Relaxed structures: Fm-3m Al(100) on I4/mmm Bi2O2Se(112)

10 cells of Al(100) on 2 of Bi2O2Se(112), with [011] along [1-10]; the film is strained by −2.3% and −4.7% in the plane and +4.0% along its normal. The learned potential PET-MAD placed the film on the substrate, for up to three pairs of terminations. DFT then relaxed up to 6 Å on each side of the interface, with the rest of the substrate held and the rest of the film rigid, and the same atoms of each slab alone.

The interface (Al60Bi36O36Se18), relaxed in r2SCAN+rVV10:
150
Lattice="5.4935 0 0 0 13.4016 0 0 0 48" pbc="T T F"
Bi 2.745 0.804 7.077
Bi 2.745 7.505 7.077
Se 5.486 2.231 7.438
O 1.435 5.794 7.415
O 4.054 5.794 7.414
Se 5.486 8.931 7.438
O 1.435 12.495 7.415
O 4.054 12.495 7.414
Bi 2.744 4.15 8.049
Bi 2.744 10.851 8.049
Bi 5.492 6.309 9
Bi 5.492 13.009 9
Se 2.746 1.183 9.802
O 1.396 4.517 9.819
O 4.093 4.517 9.817
Se 2.746 7.884 9.802
O 1.396 11.218 9.819
O 4.093 11.218 9.817
Bi 0.001 2.854 10.503
Bi 0.001 9.555 10.503
Bi 2.747 5.119 11.598
Bi 2.747 11.819 11.598
Se 0 0.055 12.334
O 1.373 3.405 12.334
O 4.12 3.405 12.334
Se 0 6.756 12.334
O 1.373 10.106 12.334
O 4.12 10.106 12.334
Bi 2.747 1.692 13.07
Bi 2.747 8.393 13.07
Bi 0 3.993 14.104
Bi 0 10.693 14.104
O 1.373 2.279 14.84
O 4.12 2.279 14.84
Se 2.747 5.63 14.84
O 1.373 8.98 14.84
O 4.12 8.98 14.84
Se 2.747 12.33 14.84
Bi 0 0.566 15.575
Bi 0 7.267 15.575
Bi 2.747 2.867 16.609
Bi 2.747 9.568 16.609
O 1.373 1.153 17.345
O 4.12 1.153 17.345
Se 0 4.504 17.345
O 1.373 7.854 17.345
O 4.12 7.854 17.345
Se 0 11.204 17.345
Bi 2.747 6.141 18.081
Bi 2.747 12.842 18.081
Bi 0 1.741 19.115
Bi 0 8.441 19.115
O 1.373 0.027 19.85
O 4.12 0.027 19.85
Se 2.747 3.378 19.85
O 1.373 6.728 19.85
O 4.12 6.728 19.85
Se 2.747 10.079 19.85
Bi 0 5.015 20.586
Bi 0 11.716 20.586
Bi 2.747 0.615 21.62
Bi 2.747 7.316 21.62
Se 0 2.252 22.356
O 1.373 5.602 22.356
O 4.12 5.602 22.356
Se 0 8.953 22.356
O 1.373 12.303 22.356
O 4.12 12.303 22.356
Bi 2.749 3.883 23.13
Bi 2.75 10.546 23.1
Bi 0.002 12.946 24.017
Bi 0.001 6.21 24.078
Se 2.749 1.051 24.753
Se 2.749 7.818 24.783
O 1.376 11.169 24.84
O 4.125 11.166 24.839
O 1.361 4.478 24.903
O 4.137 4.477 24.9
Bi 0.008 9.503 25.595
Bi 0.008 2.802 25.68
Bi 2.753 11.733 26.571
Bi 2.753 4.89 26.707
O 1.409 3.248 27.327
O 4.102 3.255 27.323
O 1.307 10.248 27.344
O 4.207 10.252 27.345
Se 5.487 6.885 27.788
Bi 2.759 1.622 27.952
Se 0.02 13.266 28.118
Bi 2.761 7.981 28.216
Al 0.01 10.757 28.465
Al 0.059 6.529 30.309
Al 0.065 0.928 30.463
Al 0.106 3.7 30.483
Al 2.851 3.86 30.542
Al 2.804 6.494 30.64
Al 2.839 9.323 30.66
Al 0.09 9.437 30.693
Al 2.82 11.948 30.7
Al 2.811 1.204 30.77
Al 1.431 5.208 32.602
Al 4.223 5.209 32.597
Al 1.447 7.888 32.601
Al 4.216 7.886 32.589
Al 1.443 2.546 32.673
Al 4.223 2.544 32.665
Al 1.448 10.593 32.731
Al 4.214 10.593 32.731
Al 1.416 13.24 32.671
Al 4.227 13.242 32.669
Al 2.833 1.185 34.74
Al 2.829 3.865 34.714
Al 2.834 6.546 34.719
Al 0.085 6.554 34.707
Al 2.832 9.211 34.712
Al 0.085 1.2 34.756
Al 0.081 3.884 34.766
Al 0.083 9.215 34.756
Al 0.084 11.909 34.763
Al 2.83 11.911 34.797
Al 1.457 2.53 36.801
Al 4.204 2.53 36.801
Al 1.457 5.21 36.801
Al 4.204 5.21 36.801
Al 1.457 7.89 36.801
Al 4.204 7.89 36.801
Al 1.457 10.571 36.801
Al 4.204 10.571 36.801
Al 1.457 13.251 36.801
Al 4.204 13.251 36.801
Al 0.083 1.187 38.88
Al 2.829 1.187 38.88
Al 0.083 3.868 38.88
Al 2.829 3.868 38.88
Al 0.083 6.548 38.88
Al 2.829 6.548 38.88
Al 0.083 9.228 38.88
Al 2.829 9.228 38.88
Al 0.083 11.909 38.88
Al 2.829 11.909 38.88
Al 1.457 2.527 40.962
Al 4.204 2.527 40.962
Al 1.457 5.207 40.962
Al 4.204 5.207 40.962
Al 1.457 7.888 40.962
Al 4.204 7.888 40.962
Al 1.457 10.568 40.962
Al 4.204 10.568 40.962
Al 1.457 13.248 40.962
Al 4.204 13.248 40.962

The strained slab of Fm-3m Al(100) alone (Al60), relaxed in r2SCAN+rVV10:
60
Lattice="5.4935 0 0 0 13.4016 0 0 0 24" pbc="T T F"
Al 1.463 11.893 6.608
Al 4.21 11.893 6.608
Al 0.089 0.988 6.909
Al 2.836 0.988 6.909
Al 0.092 3.786 6.902
Al 2.839 3.786 6.902
Al 0.09 6.598 6.901
Al 2.837 6.597 6.902
Al 0.091 9.396 6.907
Al 2.837 9.396 6.908
Al 1.464 2.494 9.004
Al 4.211 2.494 9.004
Al 1.464 5.192 8.992
Al 4.211 5.192 8.992
Al 1.463 7.889 9.003
Al 4.21 7.889 9.003
Al 1.463 10.566 9.062
Al 4.21 10.566 9.062
Al 1.462 13.219 9.062
Al 4.209 13.219 9.062
Al 0.091 1.174 11.121
Al 2.837 1.174 11.121
Al 0.091 3.854 11.1
Al 2.838 3.854 11.1
Al 0.091 6.53 11.1
Al 2.837 6.53 11.1
Al 0.09 9.21 11.121
Al 2.837 9.21 11.121
Al 0.09 11.893 11.132
Al 2.837 11.893 11.132
Al 1.464 2.512 13.18
Al 4.211 2.512 13.18
Al 1.464 5.193 13.18
Al 4.211 5.193 13.18
Al 1.464 7.873 13.18
Al 4.211 7.873 13.18
Al 1.464 10.553 13.18
Al 4.211 10.553 13.18
Al 1.464 13.234 13.18
Al 4.211 13.234 13.18
Al 0.09 1.17 15.259
Al 2.837 1.17 15.259
Al 0.09 3.85 15.259
Al 2.837 3.85 15.259
Al 0.09 6.531 15.259
Al 2.837 6.531 15.259
Al 0.09 9.211 15.259
Al 2.837 9.211 15.259
Al 0.09 11.891 15.259
Al 2.837 11.891 15.259
Al 1.464 2.51 17.342
Al 4.211 2.51 17.342
Al 1.464 5.19 17.342
Al 4.211 5.19 17.342
Al 1.464 7.87 17.342
Al 4.211 7.87 17.342
Al 1.464 10.551 17.342
Al 4.211 10.551 17.342
Al 1.464 13.231 17.342
Al 4.211 13.231 17.342
